Relaxed structures from a DFT study of randomly placed O atoms on N sites in TiN (Fm-3m); 12.0 per 100 lattice sites, or 24% of the N sites

They can include metastable forms, forms that only their symmetry keeps from distorting, and reference structures, such as a clean host or a free molecule. Many lattices were held, and may come from another functional. Learned potentials proposed many of the starting structures, and made any amorphous part.

A periodic cell (79 N, 25 O and 104 Ti atoms), relaxed in PBEsol with the lattice free:
208
Lattice="6.3406 -8.4397 6.3397 -10.5551 -6.327 -0.0088 4.2193 -6.3372 -10.5683" pbc="T T T"
N -4.228 -14.768 -8.475
O -2.074 -12.688 -8.45
N -4.219 -10.569 -8.47
O -0.034 -10.57 -8.48
Ti -2.226 -10.495 -8.475
Ti 2.169 -10.547 -8.456
N -2.099 -8.451 -8.488
N 2.111 -8.454 -8.495
Ti 4.248 -8.43 -8.477
N 4.202 -6.326 -8.465
Ti -4.29 -12.673 -8.374
Ti 0.007 -8.35 -8.355
Ti 2.12 -6.412 -8.378
Ti 0.106 -12.66 -8.319
N 0 -16.88 -6.373
N 2.126 -14.77 -6.357
O -2.085 -14.739 -6.393
N -6.353 -10.541 -6.381
N -2.094 -10.529 -6.366
Ti -2.132 -8.444 -6.414
N -0.002 -8.448 -6.355
Ti 2.126 -8.434 -6.419
Ti 4.222 -6.331 -6.419
Ti -2.111 -16.937 -6.334
Ti -4.298 -14.769 -6.348
Ti 0.102 -14.778 -6.334
N -4.207 -12.673 -6.334
N -0.008 -12.678 -6.338
Ti 2.106 -12.656 -6.346
N 4.223 -12.668 -6.339
Ti 6.337 -12.678 -6.322
Ti -2.103 -12.563 -6.267
Ti -4.217 -10.562 -6.341
Ti 0.016 -10.576 -6.273
Ti 4.211 -10.558 -6.344
N 6.335 -10.556 -6.348
N 2.108 -10.541 -6.335
N -4.218 -8.44 -6.339
N 4.209 -8.439 -6.33
Ti 0.006 -6.309 -6.329
N 2.121 -6.349 -6.31
Ti 2.093 -4.303 -6.258
Ti 0 -16.955 -4.35
Ti 4.151 -16.923 -4.251
N -2.081 -16.847 -4.283
Ti 6.24 -14.696 -4.262
Ti -4.152 -12.642 -4.254
Ti -0.003 -12.583 -4.347
Ti 8.454 -12.559 -4.287
Ti 6.378 -10.578 -4.304
Ti -6.339 -10.491 -4.343
Ti 0.016 -8.435 -4.348
Ti 0.073 -4.321 -4.325
Ti -0.003 -21.086 -4.218
N 0.002 -18.996 -4.213
Ti 2.123 -18.905 -4.246
N 2.082 -16.853 -4.228
O 6.345 -16.882 -4.201
N -4.23 -14.781 -4.224
Ti -2.22 -14.795 -4.237
O -0.017 -14.768 -4.199
Ti 2.204 -14.772 -4.229
N 4.237 -14.779 -4.238
O 8.43 -14.759 -4.216
N -2.084 -12.706 -4.213
N 2.096 -12.686 -4.213
N 6.348 -12.661 -4.203
Ti 4.22 -12.636 -4.231
Ti -2.115 -10.635 -4.244
Ti 2.093 -10.638 -4.212
N 4.23 -10.551 -4.238
N -4.23 -10.541 -4.23
N -0.009 -10.52 -4.223
Ti 4.328 -8.521 -4.216
N -6.34 -8.446 -4.2
Ti -4.317 -8.441 -4.222
O -2.093 -8.433 -4.205
O 2.124 -8.432 -4.206
N -0.011 -6.366 -4.225
N -4.202 -6.347 -4.238
Ti -2.073 -6.303 -4.208
Ti 2.016 -6.26 -4.223
O 4.201 -6.334 -4.219
N 2.127 -4.209 -4.22
Ti -2.125 -16.847 -2.255
O -0.001 -12.703 -2.156
Ti 4.141 -10.527 -2.182
O 0.012 -8.448 -2.155
Ti -4.202 -6.314 -2.176
O -0.028 -4.205 -2.163
Ti 0.12 -19.053 -2.112
O -0.021 -16.883 -2.141
Ti 2.165 -16.886 -2.125
O -2.098 -14.76 -2.106
N 2.115 -14.773 -2.113
Ti 4.21 -14.783 -2.1
N 6.344 -14.785 -2.129
Ti -4.297 -14.703 -2.109
Ti 6.257 -12.769 -2.1
Ti 2.191 -12.656 -2.088
N -4.253 -12.648 -2.145
Ti -2.185 -12.574 -2.131
N 4.231 -12.647 -2.12
O 8.449 -12.629 -2.112
O -6.331 -10.586 -2.148
Ti -4.126 -10.558 -2.128
Ti -0.004 -10.57 -2.119
O 6.338 -10.572 -2.102
N -2.091 -10.52 -2.129
N 2.088 -10.539 -2.143
N 4.228 -8.464 -2.103
N -8.453 -8.447 -2.122
Ti -6.339 -8.366 -2.066
N -4.238 -8.443 -2.128
N -6.331 -6.322 -2.13
N -2.099 -6.338 -2.123
Ti 0.003 -6.328 -2.118
N 2.12 -6.347 -2.139
Ti 2.102 -4.239 -2.143
Ti 0.086 -14.805 -2.009
Ti -2.186 -8.439 -2.013
Ti 2.206 -8.435 -2.013
Ti 4.214 -6.424 -2.036
Ti -2.204 -4.234 -2.038
Ti -0.008 -2.008 -2.033
O -2.08 -16.885 -0.089
Ti 4.22 -12.757 -0.067
Ti 2.03 -10.563 -0.108
Ti -4.241 -8.529 -0.09
Ti -6.34 -6.334 -0.078
Ti -4.228 -4.217 -0.116
Ti 0.082 -16.88 0.041
N -4.205 -14.771 -0.018
N -0.021 -14.778 -0.006
Ti 2.115 -14.756 -0.005
N 4.232 -14.796 0.015
Ti -4.215 -12.666 -0.033
N -2.092 -12.664 -0.023
Ti 0.026 -12.657 0.043
N 2.13 -12.649 0.022
N 6.329 -12.628 -0.028
N -4.225 -10.561 -0.007
Ti -2.092 -10.556 -0.007
N 0.003 -10.553 0.002
Ti 6.367 -10.523 0.011
Ti -8.429 -8.54 -0.025
N 2.123 -8.457 0.021
N -6.333 -8.423 -0.017
N -2.132 -8.428 0.018
Ti 4.25 -8.396 0.011
O -8.438 -6.32 -0.006
Ti -2.016 -6.314 -0.035
N 0.006 -6.335 -0.008
Ti 2.086 -6.324 -0.032
N 4.212 -6.315 0.004
N -6.325 -4.246 0.009
N -2.124 -4.237 0.016
N 2.106 -4.243 -0.021
Ti -2.037 -2.196 -0.032
N 0.024 -2.104 0
Ti -2.137 -14.706 0.106
O 4.229 -10.586 0.053
Ti -6.336 -10.517 0.063
Ti 0.002 -8.45 0.071
O -4.24 -6.329 0.07
Ti -0.009 -4.228 0.067
Ti -6.441 -8.503 1.985
N -2.125 -14.782 2.103
Ti 0.007 -14.781 2.076
Ti -4.236 -14.692 2.087
Ti -2.088 -12.656 2.105
N 0.009 -12.66 2.118
Ti 2.048 -12.745 2.12
N -4.209 -12.649 2.107
O 4.257 -12.601 2.11
Ti -4.192 -10.62 2.124
O 2.146 -10.566 2.092
O 6.336 -10.597 2.132
N -6.317 -10.546 2.124
N -2.117 -10.542 2.109
Ti -0.087 -10.547 2.123
N 0.024 -8.45 2.116
O -4.265 -8.399 2.117
Ti -2.047 -8.423 2.084
Ti 2.124 -8.365 2.105
N 4.222 -8.425 2.098
N -2.103 -6.32 2.098
Ti -0.02 -6.338 2.119
N 2.099 -6.323 2.111
Ti 4.215 -6.345 2.108
N 0.006 -4.217 2.126
Ti 2.112 -4.223 2.12
Ti -2.019 -16.894 2.16
Ti 4.243 -10.448 2.239
Ti -2.117 -14.777 4.119
Ti 4.226 -8.457 4.149
N -4.222 -14.751 4.225
Ti -4.213 -12.668 4.245
N -2.096 -12.67 4.224
Ti 0.025 -12.659 4.242
N 2.107 -12.65 4.182
N 0.02 -10.551 4.221
Ti -2.103 -10.548 4.224
Ti 2.138 -10.546 4.235
Ti -0.005 -8.443 4.204
N 2.119 -8.444 4.217
N 4.226 -6.339 4.223
N 4.241 -10.566 4.26

A periodic cell (79 N, 25 O and 104 Ti atoms), relaxed in PBEsol with the lattice free:
208
Lattice="-10.5525 0.0019 -6.3263 -4.2305 8.4526 8.4483 4.2271 8.4504 -8.4478" pbc="T T T"
Ti -4.32 8.324 -12.658
N -6.313 8.459 -12.682
Ti -4.209 6.246 -10.554
N 0.009 8.449 -10.588
Ti -6.413 8.457 -10.573
O -4.191 8.488 -10.59
N -6.329 10.56 -10.563
N -6.324 6.33 -10.53
N -8.435 8.446 -10.537
Ti -2.014 8.384 -10.458
Ti -4.276 10.671 -10.45
Ti -8.502 4.242 -8.46
Ti -2.088 6.343 -8.526
Ti -6.347 6.419 -8.46
N -6.317 8.459 -8.453
Ti 0.013 8.468 -8.529
N -6.346 12.686 -8.457
O -6.299 4.204 -8.434
N -8.42 6.341 -8.442
N -4.218 6.342 -8.441
Ti -8.394 8.448 -8.401
Ti -4.207 8.428 -8.357
N -2.1 8.418 -8.436
N 2.107 8.439 -8.439
Ti -2.111 10.459 -8.447
N -8.433 10.569 -8.436
Ti -6.338 10.553 -8.447
N -4.214 10.569 -8.435
Ti -8.435 12.691 -8.368
Ti -8.413 2.203 -6.404
N -6.335 6.325 -6.359
Ti -2.21 8.485 -6.424
Ti -4.275 10.549 -6.358
N -10.533 2.112 -6.325
N -6.337 2.098 -6.339
N -8.424 4.226 -6.339
N -4.229 4.227 -6.337
Ti -2.207 4.158 -6.332
Ti -8.447 6.322 -6.318
Ti -4.276 6.343 -6.318
Ti 0.101 6.322 -6.299
N 2.142 6.339 -6.342
O -2.078 6.369 -6.322
N -8.432 8.446 -6.337
N -4.238 8.447 -6.316
Ti 2.211 8.448 -6.342
Ti -6.312 8.463 -6.326
O -0.032 8.452 -6.313
N 2.125 10.546 -6.328
Ti -8.452 10.564 -6.312
N -6.338 10.573 -6.328
O -2.07 10.583 -6.344
Ti 0.107 10.593 -6.309
N -8.439 12.674 -6.327
Ti -6.301 12.689 -6.332
N -4.216 12.678 -6.32
Ti -8.366 14.721 -6.346
O -10.543 14.804 -6.329
N -6.322 14.81 -6.296
Ti -6.297 4.2 -6.247
Ti -2.198 12.736 -6.237
Ti -6.259 2.187 -4.302
Ti -10.466 6.26 -4.323
Ti -6.335 6.326 -4.298
Ti -8.36 8.432 -4.319
Ti -10.643 2.143 -4.22
O -8.418 2.057 -4.197
N -4.22 2.123 -4.201
N -10.562 4.223 -4.208
N -6.343 4.228 -4.222
Ti -4.204 4.226 -4.209
N -2.087 4.22 -4.23
Ti -8.473 4.302 -4.214
Ti 0.021 4.27 -4.165
Ti -2.115 6.239 -4.228
Ti 2.089 6.332 -4.236
N -8.429 6.358 -4.194
N -4.212 6.35 -4.209
N -0.026 6.362 -4.212
O -10.538 8.411 -4.17
N -6.343 8.445 -4.204
Ti 0.108 8.444 -4.214
Ti -4.312 8.465 -4.234
O -2.082 8.451 -4.223
N -4.194 10.55 -4.229
N -0.007 10.542 -4.225
Ti 2.087 10.508 -4.218
Ti -10.567 10.613 -4.222
N -8.459 10.553 -4.219
Ti -6.336 10.576 -4.21
Ti -2.084 10.654 -4.241
Ti -4.203 12.582 -4.2
N -10.553 12.683 -4.237
Ti -8.449 12.706 -4.234
N -6.323 12.68 -4.217
N -2.129 12.7 -4.196
Ti -6.428 14.725 -4.218
N -8.48 14.774 -4.234
O -4.235 14.801 -4.216
Ti -0.079 12.635 -4.15
Ti -10.556 14.79 -4.119
Ti -6.342 4.208 -2.198
Ti -8.451 10.654 -2.196
Ti -10.578 12.645 -2.174
Ti 0.004 14.798 -2.176
O -6.365 2.076 -2.136
Ti -4.154 2.115 -2.096
N -2.098 2.104 -2.114
Ti 0.016 2.108 -2.12
Ti -10.458 4.162 -2.104
N -8.41 4.215 -2.104
N -4.239 4.231 -2.113
Ti -2.118 4.164 -2.109
N -0.011 4.216 -2.109
Ti -8.484 6.224 -2.094
O -6.364 6.337 -2.089
Ti -4.202 6.35 -2.094
Ti 0.103 6.27 -2.127
O -10.589 6.354 -2.143
O -2.077 6.365 -2.118
O -8.454 8.438 -2.111
Ti -6.237 8.529 -2.096
N -4.227 8.456 -2.124
O -0.066 8.468 -2.119
O -2.097 10.529 -2.134
Ti -12.662 10.562 -2.093
N -10.541 10.574 -2.084
N -6.362 10.571 -2.097
Ti -4.292 10.551 -2.108
Ti 0.093 10.648 -2.147
N -8.459 12.667 -2.098
Ti -6.335 12.68 -2.095
N -4.214 12.669 -2.121
N 0.005 12.7 -2.093
Ti -2.105 12.771 -2.121
N -6.331 14.796 -2.136
N -2.112 14.801 -2.108
Ti -2.231 8.436 -1.994
Ti -10.631 8.554 -2.011
Ti -4.22 14.79 -2.031
Ti -4.138 4.214 -0.077
Ti -12.673 8.44 -0.057
Ti -4.247 12.691 -0.081
Ti -0.082 0.084 0
N -4.249 2.123 0.022
Ti -2.132 2.113 0.006
Ti -8.525 4.245 -0.001
O -6.316 4.218 0.016
N -2.106 4.242 -0.017
Ti -0.019 4.225 -0.004
N -12.67 6.345 0.031
N -8.435 6.331 -0.024
N -4.24 6.31 0.016
Ti -2.134 6.373 0
N -0.014 6.351 -0.037
N -10.552 8.447 0.001
Ti -4.232 8.432 -0.014
N -6.35 8.469 -0.01
N -2.12 8.464 0.023
Ti -0.01 8.468 0.017
Ti -10.647 10.491 0.036
N -0.016 10.543 -0.027
N -12.682 10.571 0.006
O -8.471 10.574 -0.019
Ti -6.258 10.561 0.007
N -4.213 10.572 0.012
Ti -0.022 12.58 -0.001
N -6.316 12.681 0.024
N -2.132 12.673 -0.001
Ti -8.343 12.765 0.016
N -4.235 14.802 0.05
Ti -2.2 14.769 0.015
Ti -10.558 6.355 0.086
Ti -6.323 6.424 0.083
Ti -8.446 8.384 0.082
Ti -2.124 10.567 0.077
Ti -2.054 4.146 2.021
Ti -8.458 6.344 2.038
Ti -10.473 8.46 2.031
O -4.219 4.243 2.113
N -6.351 6.342 2.136
O -2.078 6.319 2.143
Ti -4.286 6.439 2.099
N -8.442 8.456 2.142
Ti -6.363 8.46 2.109
N -4.244 8.459 2.121
Ti -2.172 8.52 2.079
Ti -4.217 10.474 2.126
N -6.344 10.571 2.103
N -2.117 10.578 2.127
O -4.248 12.679 2.109
Ti -2.059 12.683 2.118
O -12.671 8.461 2.167
Ti -8.478 10.568 2.179
O -2.104 4.265 4.181
Ti -6.241 6.321 4.222
N -4.21 6.315 4.195
O -10.61 8.474 4.249
Ti -8.378 8.525 4.225
N -6.339 8.455 4.232
N -2.124 8.452 4.192
Ti -6.349 10.603 4.208
N -4.232 10.588 4.217
N -2.118 12.674 4.22
Ti -2.211 6.419 4.327
Ti -4.229 8.456 4.263
Ti -6.356 8.437 6.349
N -4.233 8.451 6.372

A periodic cell (79 N, 25 O and 104 Ti atoms), relaxed in PBEsol with the lattice free:
208
Lattice="-0.0045 -8.442 8.4403 -4.2238 8.4408 8.4414 -12.6793 -2.1159 -2.1086" pbc="T T T"
N -12.675 -2.101 0.007
Ti -10.584 -2.107 -0.002
N -8.447 -2.139 0.018
Ti -8.458 -0.086 0.013
Ti -4.228 -0.01 -0.008
N -2.106 -0.001 0.011
Ti -12.686 0.018 0.097
Ti -6.446 0.079 2.022
N -12.668 -4.237 2.116
N -8.443 -4.211 2.115
Ti -10.55 -4.15 2.105
Ti -4.144 -2.203 2.121
Ti -12.678 -2.133 2.133
N -10.581 -2.11 2.118
Ti -8.528 -2.123 2.097
O -6.322 -2.109 2.113
N -2.101 -2.1 2.115
N -12.687 0.01 2.119
Ti -10.529 -0.023 2.112
N -8.455 -0.001 2.117
O -4.275 -0.026 2.129
Ti -2.029 0.023 2.078
N -2.113 2.085 2.095
Ti -8.47 2.119 2.212
Ti -6.308 2.088 4.134
N -12.685 -6.34 4.232
N -8.459 -6.311 4.194
Ti -12.663 -4.241 4.228
N -10.578 -4.228 4.2
Ti -8.537 -4.238 4.221
O -6.322 -4.2 4.216
Ti -4.123 -4.228 4.236
N -2.105 -4.205 4.21
Ti -0.089 -4.208 4.222
N -12.671 -2.114 4.218
Ti -10.535 -2.105 4.234
N -8.432 -2.13 4.198
N -4.253 -2.11 4.192
Ti -2.121 -2.104 4.239
N -14.785 0.008 4.231
Ti -12.699 0.026 4.217
N -10.579 0 4.224
Ti -8.518 -0.023 4.236
O -6.318 0.001 4.199
N -2.104 -0.016 4.208
Ti -2.145 2.033 4.212
Ti -14.836 2.112 4.203
N -12.695 2.104 4.222
Ti -10.56 2.102 4.214
N -8.433 2.112 4.224
N -4.231 2.099 4.201
Ti -12.693 4.12 4.215
N -14.784 4.225 4.238
N -10.593 4.214 4.227
O -6.351 4.192 4.23
Ti -4.223 4.205 4.233
Ti -10.585 -6.343 4.308
Ti -6.355 -2.075 4.316
Ti -4.145 0.01 4.32
Ti -8.462 -6.324 6.245
Ti -12.668 -2.138 6.24
Ti -4.229 -2.116 6.239
Ti -8.537 2.128 6.227
Ti -4.132 2.107 6.239
Ti -10.564 4.241 6.244
Ti -10.479 -8.452 6.32
O -12.714 -8.437 6.33
N -8.463 -8.444 6.348
N -2.114 -6.353 6.335
Ti -12.61 -6.254 6.345
N -6.35 -6.34 6.327
Ti -4.231 -6.246 6.312
Ti -2.107 -4.251 6.275
N -12.661 -4.214 6.344
Ti -10.586 -4.225 6.263
N -8.467 -4.223 6.338
N -4.223 -4.199 6.341
N -14.773 -2.125 6.349
Ti -8.449 -2.114 6.302
N -2.107 -2.119 6.344
Ti -14.717 -0.119 6.349
N -12.678 -0.005 6.318
Ti -10.571 -0.015 6.338
N -8.438 0.018 6.326
N -4.236 0.005 6.34
Ti -2.125 0.005 6.335
O -14.801 2.083 6.318
N -10.556 2.12 6.345
O -6.337 2.109 6.344
N -12.673 4.218 6.328
N -8.437 4.193 6.333
N -4.247 4.194 6.337
Ti -14.77 4.298 6.32
Ti -6.456 -8.446 6.41
N -10.561 -6.339 6.351
Ti -6.347 -4.212 6.401
N -10.569 -2.123 6.356
N -6.332 -2.128 6.359
Ti -6.329 -0.087 6.408
Ti -12.581 2.116 6.361
Ti -6.323 4.303 6.404
Ti -8.458 6.236 6.362
Ti -12.672 6.316 6.421
N -10.583 -8.442 8.432
N -6.354 -8.434 8.443
N -12.718 -6.369 8.43
Ti -10.682 -6.401 8.413
Ti -6.245 -6.354 8.441
N -4.233 -6.365 8.438
Ti -2.229 -6.39 8.432
O -8.479 -6.314 8.443
Ti -12.674 -4.33 8.443
Ti -4.303 -4.305 8.444
N -6.345 -4.222 8.436
Ti -8.379 -4.144 8.443
N -8.456 -2.114 8.439
Ti -6.418 -2.088 8.436
Ti -2.008 -1.999 8.367
Ti -8.454 -0.083 8.371
N -14.783 -0.001 8.447
N -10.569 -0.004 8.446
N -6.34 0.012 8.433
Ti -4.231 0.018 8.404
Ti -12.686 0.087 8.357
Ti -14.768 2.076 8.424
O -8.444 2.112 8.436
O -4.211 2.145 8.425
N -14.812 4.2 8.437
Ti -12.779 4.213 8.447
Ti -8.348 4.3 8.43
Ti -4.32 4.32 8.423
Ti -6.362 6.331 8.431
N -4.222 6.325 8.433
Ti -10.559 6.4 8.355
O -10.558 -4.214 8.455
O -2.12 -4.189 8.463
O -12.682 -2.13 8.46
O -4.182 -2.124 8.459
Ti -14.896 -2.036 8.452
Ti -10.488 -2.02 8.462
Ti -10.652 2.015 8.462
N -12.69 2.126 8.461
Ti -6.322 2.095 8.538
Ti -16.895 4.201 8.453
O -10.527 4.211 8.46
N -6.333 4.211 8.456
N -8.469 6.344 8.466
Ti -4.224 8.34 8.458
O -14.782 -6.322 10.548
Ti -12.587 -6.308 10.527
N -10.557 -6.334 10.526
N -6.356 -6.331 10.526
N -12.695 -4.247 10.542
N -8.458 -4.238 10.548
Ti -6.329 -4.235 10.476
N -14.752 -2.117 10.549
O -2.11 -2.121 10.529
Ti -14.856 -0.099 10.543
Ti -10.529 0.016 10.519
O -8.403 0.025 10.527
Ti -6.222 -0.004 10.456
N -4.22 -0.022 10.531
O -14.781 2.083 10.543
N -10.535 2.078 10.543
N -4.2 4.204 10.538
Ti -4.238 -6.243 10.566
Ti -2.095 -4.33 10.571
Ti -10.586 -4.206 10.641
N -4.204 -4.2 10.555
Ti -14.789 -4.132 10.638
Ti -12.666 -2.225 10.553
Ti -8.453 -2.191 10.57
N -10.575 -2.093 10.556
N -6.359 -2.109 10.553
O -12.677 -0.018 10.557
N -6.355 2.087 10.565
Ti -4.219 2.108 10.642
Ti -12.577 2.185 10.56
Ti -8.476 2.205 10.642
Ti -10.586 4.109 10.561
N -8.473 4.224 10.551
Ti -6.324 4.208 10.55
Ti -4.319 -2.142 10.65
N -14.806 -0.008 12.65
Ti -8.534 -0.011 12.611
Ti -10.547 2.099 12.643
Ti -8.532 -4.199 12.659
Ti -10.464 -2.165 12.663
Ti -14.9 -2.115 12.66
O -12.68 -2.079 12.65
N -8.437 -2.1 12.682
Ti -6.373 -2.125 12.664
N -4.235 -2.124 12.669
O -10.646 -0.021 12.685
O -6.375 -0.017 12.657
Ti -4.146 -0.01 12.654
Ti -12.776 0.102 12.724
N -8.454 2.098 12.676
N -4.241 2.111 12.664
Ti -6.355 2.169 12.655
N -10.569 -2.093 14.744
Ti -4.229 -2.135 14.74
O -8.46 -0.004 14.732
Ti -4.214 2.128 14.679
N -14.795 -2.098 14.761
N -6.352 -2.081 14.765
N -4.243 0.004 14.782
Ti -6.253 0.003 14.864
